Relaxed structures: P-3m1 Ge2As2Te5(0001) on Fm-3m CaO(100)

5 cells of Ge2As2Te5(0001) on 6 of CaO(100), with [1-100] along [011]; the film is strained by −1.1% and −4.8% in the plane and +3.2% along its normal. The learned potential PET-MAD placed the film on the substrate, for up to three pairs of terminations. DFT then relaxed up to 6 Å on each side of the interface, with the rest of the substrate held and the rest of the film rigid, and the same atoms of each slab alone.

The interface (20 As, 48 Ca, 20 Ge, 48 O and 50 Te atoms), relaxed in r2SCAN+rVV10:
186
Lattice="-6.7783 0 0 -3.3892 -10.1675 0 0 0 64.8" pbc="T T F"
Ca -8.472 -8.476 6.622
Ca -5.083 -8.476 6.622
Ca -8.472 -5.087 6.622
Ca -5.083 -5.087 6.622
Ca -5.083 -1.698 6.622
Ca -1.694 -1.698 6.622
O -6.779 -6.781 6.653
O -3.39 -6.781 6.653
O -6.779 -3.392 6.653
O -3.39 -3.392 6.653
O -3.39 -0.003 6.653
O -0.001 -0.003 6.653
O -8.474 -8.473 8.998
O -5.085 -8.473 8.998
Ca -6.778 -6.779 8.988
Ca -3.389 -6.779 8.988
O -5.085 -5.084 8.998
O -1.695 -5.084 8.998
Ca -6.778 -3.39 8.988
Ca -3.389 -3.39 8.988
O -5.085 -1.695 8.998
O -1.695 -1.695 8.998
Ca -6.778 -0.001 8.988
Ca -3.389 -0.001 8.988
Ca -8.473 -8.473 11.379
Ca -5.084 -8.473 11.379
O -6.778 -6.778 11.379
O -3.389 -6.778 11.379
Ca -5.084 -5.084 11.379
Ca -1.695 -5.084 11.379
O -6.778 -3.389 11.379
O -3.389 -3.389 11.379
Ca -5.084 -1.695 11.379
Ca -1.695 -1.695 11.379
O -3.389 0 11.379
O 0 0 11.379
O -8.473 -8.473 13.776
O -5.084 -8.473 13.776
Ca -6.778 -6.778 13.776
Ca -3.389 -6.778 13.776
O -5.084 -5.084 13.776
O -1.695 -5.084 13.776
Ca -6.778 -3.389 13.776
Ca -3.389 -3.389 13.776
O -5.084 -1.695 13.776
O -1.695 -1.695 13.776
Ca -3.389 0 13.776
Ca 0 0 13.776
Ca -8.473 -8.473 16.172
Ca -5.084 -8.473 16.172
O -6.778 -6.778 16.172
O -3.389 -6.778 16.172
Ca -5.084 -5.084 16.172
Ca -1.695 -5.084 16.172
O -6.778 -3.389 16.172
O -3.389 -3.389 16.172
Ca -5.084 -1.695 16.172
Ca -1.695 -1.695 16.172
O -3.389 0 16.172
O 0 0 16.172
O -8.473 -8.473 18.569
O -5.084 -8.473 18.569
Ca -6.778 -6.778 18.569
Ca -3.389 -6.778 18.569
O -5.084 -5.084 18.569
O -1.695 -5.084 18.569
Ca -6.778 -3.389 18.569
Ca -3.389 -3.389 18.569
O -5.084 -1.695 18.569
O -1.695 -1.695 18.569
Ca -3.389 0 18.569
Ca 0 0 18.569
O -6.777 -10.166 20.967
Ca -8.472 -8.473 20.959
Ca -5.082 -8.473 20.959
O -6.777 -6.777 20.962
O -3.388 -6.779 20.968
Ca -5.08 -5.084 20.957
Ca -1.696 -5.084 20.957
O -6.777 -3.389 20.959
O -3.388 -3.389 20.969
Ca -5.08 -1.694 20.958
Ca -1.696 -1.694 20.958
O -6.777 -0.001 20.963
Ca -6.774 -10.16 23.334
O -8.473 -8.474 23.291
O -5.084 -8.47 23.292
Ca -6.774 -6.771 23.319
Ca -3.385 -6.784 23.335
O -5.084 -5.081 23.289
O -1.695 -5.084 23.288
Ca -6.775 -3.389 23.313
Ca -3.385 -3.389 23.339
O -5.083 -1.696 23.29
O -1.695 -1.694 23.29
Ca -6.774 -0.007 23.322
Te -3.686 -9.403 26.633
Te -7.082 -7.354 26.641
Te -3.682 -5.33 26.595
Te -3.681 -1.248 26.598
Te -7.091 -3.296 26.659
As -8.216 -9.463 28.212
As -4.832 -7.355 28.219
As -8.225 -5.369 28.185
As -4.84 -3.333 28.238
As -1.444 -1.255 28.187
Te -5.867 -9.382 30.113
Te -2.479 -7.359 30.124
Te -5.867 -5.319 30.085
Te -2.482 -3.287 30.134
Te -5.866 -1.261 30.094
Ge -3.564 -9.411 31.859
Ge -6.953 -7.377 31.859
Ge -3.564 -5.344 31.859
Ge -6.953 -3.31 31.859
Ge -3.564 -1.277 31.859
Te -8.082 -9.39 33.682
Te -4.693 -7.357 33.682
Te -8.082 -5.323 33.682
Te -4.693 -3.29 33.682
Te -1.304 -1.256 33.682
Ge -5.82 -9.413 35.505
Ge -9.21 -7.38 35.505
Ge -5.82 -5.346 35.505
Ge -2.431 -3.313 35.505
Ge -5.82 -1.279 35.505
Te -3.546 -9.394 37.251
Te -6.935 -7.36 37.251
Te -3.546 -5.327 37.251
Te -6.935 -3.293 37.251
Te -3.546 -1.26 37.251
As -8.053 -9.418 39.166
As -4.664 -7.384 39.166
As -8.053 -5.351 39.166
As -4.664 -3.317 39.166
As -1.275 -1.284 39.166
Te -5.772 -9.395 40.759
Te -9.162 -7.362 40.759
Te -5.772 -5.328 40.759
Te -2.383 -3.295 40.759
Te -5.772 -1.261 40.759
Te -3.613 -9.398 44.025
Te -7.002 -7.364 44.025
Te -3.613 -5.331 44.025
Te -7.002 -3.297 44.025
Te -3.613 -1.264 44.025
As -8.111 -9.412 45.619
As -4.721 -7.378 45.619
As -8.111 -5.345 45.619
As -4.721 -3.311 45.619
As -1.332 -1.278 45.619
Te -5.842 -9.394 47.539
Te -9.231 -7.361 47.539
Te -5.842 -5.327 47.539
Te -2.453 -3.294 47.539
Te -5.842 -1.26 47.539
Ge -3.564 -9.411 49.283
Ge -6.953 -7.377 49.283
Ge -3.564 -5.344 49.283
Ge -6.953 -3.31 49.283
Ge -3.564 -1.277 49.283
Te -8.082 -9.39 51.106
Te -4.693 -7.357 51.106
Te -8.082 -5.323 51.106
Te -4.693 -3.29 51.106
Te -1.304 -1.256 51.106
Ge -5.82 -9.413 52.928
Ge -9.21 -7.38 52.928
Ge -5.82 -5.346 52.928
Ge -2.431 -3.313 52.928
Ge -5.82 -1.279 52.928
Te -3.517 -9.392 54.675
Te -6.906 -7.358 54.675
Te -3.517 -5.324 54.675
Te -6.906 -3.291 54.675
Te -3.517 -1.258 54.675
As -8.01 -9.415 56.542
As -4.621 -7.381 56.542
As -8.01 -5.348 56.542
As -4.621 -3.314 56.542
As -1.232 -1.281 56.542
Te -5.716 -9.388 58.162
Te -9.106 -7.355 58.162
Te -5.716 -5.321 58.162
Te -2.327 -3.288 58.162
Te -5.716 -1.254 58.162

The strained slab of P-3m1 Ge2As2Te5(0001) alone (20 As, 20 Ge and 50 Te atoms), relaxed in r2SCAN+rVV10:
90
Lattice="-6.7783 0 0 -3.3892 -10.1675 0 0 0 44.8" pbc="T T F"
Te -3.677 -9.39 6.648
Te -7.066 -7.356 6.645
Te -3.678 -5.323 6.649
Te -7.067 -3.29 6.648
Te -3.677 -1.257 6.647
As -8.167 -9.425 8.223
As -4.78 -7.392 8.225
As -8.168 -5.36 8.225
As -4.78 -3.324 8.224
As -1.389 -1.292 8.224
Te -5.876 -9.389 10.129
Te -2.488 -7.356 10.129
Te -5.876 -5.322 10.129
Te -2.488 -3.289 10.128
Te -5.877 -1.255 10.128
Ge -3.57 -9.412 11.869
Ge -6.96 -7.379 11.869
Ge -3.57 -5.346 11.869
Ge -6.96 -3.312 11.869
Ge -3.57 -1.278 11.869
Te -8.089 -9.392 13.693
Te -4.7 -7.358 13.693
Te -8.089 -5.325 13.693
Te -4.7 -3.291 13.693
Te -1.31 -1.258 13.693
Ge -5.827 -9.415 15.515
Ge -9.216 -7.381 15.515
Ge -5.827 -5.348 15.515
Ge -2.438 -3.314 15.515
Ge -5.827 -1.281 15.515
Te -3.552 -9.395 17.261
Te -6.941 -7.362 17.261
Te -3.552 -5.328 17.261
Te -6.941 -3.295 17.261
Te -3.552 -1.261 17.261
As -8.06 -9.419 19.176
As -4.671 -7.386 19.176
As -8.06 -5.353 19.176
As -4.671 -3.319 19.176
As -1.282 -1.286 19.176
Te -5.779 -9.397 20.769
Te -9.168 -7.363 20.769
Te -5.779 -5.33 20.769
Te -2.39 -3.296 20.769
Te -5.779 -1.263 20.769
Te -3.62 -9.399 24.034
Te -7.009 -7.366 24.034
Te -3.62 -5.332 24.034
Te -7.009 -3.299 24.034
Te -3.62 -1.265 24.034
As -8.117 -9.414 25.629
As -4.728 -7.38 25.629
As -8.117 -5.347 25.629
As -4.728 -3.313 25.629
As -1.339 -1.28 25.629
Te -5.848 -9.396 27.549
Te -2.459 -7.362 27.549
Te -5.848 -5.329 27.549
Te -2.459 -3.295 27.549
Te -5.848 -1.262 27.549
Ge -3.57 -9.412 29.293
Ge -6.96 -7.379 29.293
Ge -3.57 -5.346 29.293
Ge -6.96 -3.312 29.293
Ge -3.57 -1.278 29.293
Te -8.089 -9.392 31.116
Te -4.7 -7.358 31.116
Te -8.089 -5.325 31.116
Te -4.7 -3.291 31.116
Te -1.31 -1.258 31.116
Ge -5.827 -9.415 32.938
Ge -9.216 -7.381 32.938
Ge -5.827 -5.348 32.938
Ge -2.438 -3.314 32.938
Ge -5.827 -1.281 32.938
Te -3.523 -9.393 34.685
Te -6.912 -7.36 34.685
Te -3.523 -5.326 34.685
Te -6.912 -3.293 34.685
Te -3.523 -1.259 34.685
As -8.017 -9.416 36.552
As -4.628 -7.383 36.552
As -8.017 -5.349 36.552
As -4.628 -3.316 36.552
As -1.238 -1.282 36.552
Te -5.723 -9.39 38.172
Te -9.112 -7.356 38.172
Te -5.723 -5.323 38.172
Te -2.334 -3.289 38.172
Te -5.723 -1.256 38.172
